Relaxed structures from a DFT study of the aqueous cleavage of the Si-O bond of SiF3-OGe(OH)3 (a cluster model of SiGe's oxide) by F⁻; 3 further explicit waters

They can include metastable forms and fragments. Learned potentials proposed many of the starting structures.

The reactants' complex (4 F, 1 Ge, 9 H, 7 O and 1 Si atoms, charge -1, singlet), relaxed in B3LYP-D4 in a continuum of water:
22
pbc="F F F"
O 0.335 -0.676 3.532
Ge -0.212 -0.138 1.941
O 0.239 1.557 1.856
O -1.891 -0.537 1.655
O 0.74 -1.034 0.69
Si 2.193 -1.275 0.127
F 3.039 -2.259 1.049
F 2.155 -1.961 -1.303
F 3.073 0.04 0.003
F -2.686 0.565 -0.46
O 0.826 0.864 -2.143
O -1.277 -0.88 -2.102
O -0.776 2.393 -0.459
H 0.1 -1.598 3.725
H -0.109 1.96 1.002
H -2.246 -0.099 0.804
H -1.858 -0.361 -1.477
H 0.974 1.169 -3.05
H 0.108 0.184 -2.211
H -1.02 -1.671 -1.604
H -0.15 1.983 -1.1
H -1.556 1.777 -0.477

The products' complex (4 F, 1 Ge, 9 H, 7 O and 1 Si atoms, charge -1, singlet), relaxed in B3LYP-D4 in a continuum of water:
22
pbc="F F F"
O -0.378 -2.495 -2.906
Ge -0.332 -1.288 -1.613
O -1.257 -2.067 -0.322
O 1.34 -0.958 -1.104
O -1.096 0.205 -2.215
Si -1.309 1.227 1.654
F -2.938 0.82 1.682
F -1.532 2.22 2.932
F 0.323 1.76 1.587
F -1.505 1.839 0.132
O -0.868 -0.355 1.826
O 1.676 -1.248 1.645
O 1.813 1.648 -0.711
H 0.102 -0.562 1.859
H -1.229 -1.526 0.504
H 1.524 0.024 -1.052
H 0.159 -2.242 -3.674
H -1.217 0.868 -1.508
H 1.657 -1.221 0.66
H 2.39 -0.644 1.898
H 1.28 1.775 0.102
H 1.397 2.219 -1.375

An intermediate (4 F, 1 Ge, 9 H, 7 O and 1 Si atoms, charge -1, singlet), relaxed in B3LYP-D4 in a continuum of water:
22
pbc="F F F"
O 0.248 -2.591 -0.95
Ge 1.301 -1.329 -0.309
O 2.708 -2.227 0.295
O 1.846 -0.162 -1.524
O 0.393 -0.48 0.958
Si 0.824 0.746 1.972
F 1.016 2.278 1.436
F 1.013 0.484 3.572
F 2.487 0.472 1.735
F -0.832 1.089 2.251
O -0.066 1.72 -1.896
O -2.226 -1.547 -1.314
O -2.115 0.977 -0.188
H -0.674 -2.242 -1.095
H 3.294 -1.648 0.81
H 1.157 0.544 -1.675
H -2.905 -2.061 -0.851
H -0.812 1.509 -1.285
H 0.255 2.588 -1.606
H -2.233 -0.662 -0.877
H -1.763 1.015 0.727
H -2.916 1.524 -0.188

An intermediate (4 F, 1 Ge, 9 H, 7 O and 1 Si atoms, charge -1, singlet), relaxed in B3LYP-D4 in a continuum of water:
22
pbc="F F F"
O 1.572 1.697 0.46
Ge -0.144 1.566 0.914
O -0.317 1.832 2.661
O -1.067 2.939 0.252
O -0.822 0.058 0.319
Si -0.753 -1.534 1.026
F 0.086 -0.916 2.386
F -2.236 -1.413 1.805
F -1.437 -2.168 -0.381
F -0.481 -3.101 1.601
O 1 -1.752 0.198
O -0.953 0.278 -2.397
O 1.645 -0.05 -1.718
H 1.752 1.145 -0.335
H -0.176 0.979 3.11
H -0.913 3.061 -0.698
H -1.22 1.193 -2.572
H 1.249 -1.154 -0.569
H 0.781 0.116 -2.178
H 1.195 -2.664 -0.067
H -1.056 0.165 -1.418
H 2.295 -0.278 -2.399

An intermediate (4 F, 1 Ge, 9 H, 7 O and 1 Si atoms, charge -1, singlet), relaxed in B3LYP-D4 in a continuum of water:
22
pbc="F F F"
O -3.125 -0.432 -0.963
Ge -1.377 -0.305 -1.214
O -1.04 0.643 -2.661
O -0.798 -1.969 -1.262
O -0.593 0.556 0.172
Si 1.006 1.726 0.147
F 0.592 1.993 1.762
F 2.354 2.722 0.26
F -0.016 2.965 -0.351
F 1.914 0.345 0.642
O 1.25 1.298 -1.518
O -0.914 -0.951 2.296
O 1.019 -2.191 0.756
H -3.579 0.42 -1.072
H -0.13 1.018 -2.496
H -0.106 -2.133 -0.569
H -0.736 0.077 1.051
H 1.892 0.584 -1.632
H -0.579 -0.581 3.127
H -0.223 -1.581 1.995
H 1.489 -1.329 0.699
H 1.702 -2.874 0.83

A reactant or product on its own (3 F, 1 Ge, 3 H, 4 O and 1 Si atoms, singlet), relaxed in B3LYP-D4 in a continuum of water:
12
pbc="F F F"
O -0.639 -1.499 -1.902
Ge 0.127 -1.012 -0.395
O -0.055 -2.439 0.616
O 1.752 -0.33 -0.516
O -0.787 0.347 0.323
Si -0.671 1.84 0.829
F -2.1 2.4 1.221
F -0.073 2.823 -0.263
F 0.247 1.987 2.114
H -0.573 -0.823 -2.597
H 0.378 -2.349 1.482
H 2.395 -0.945 -0.91
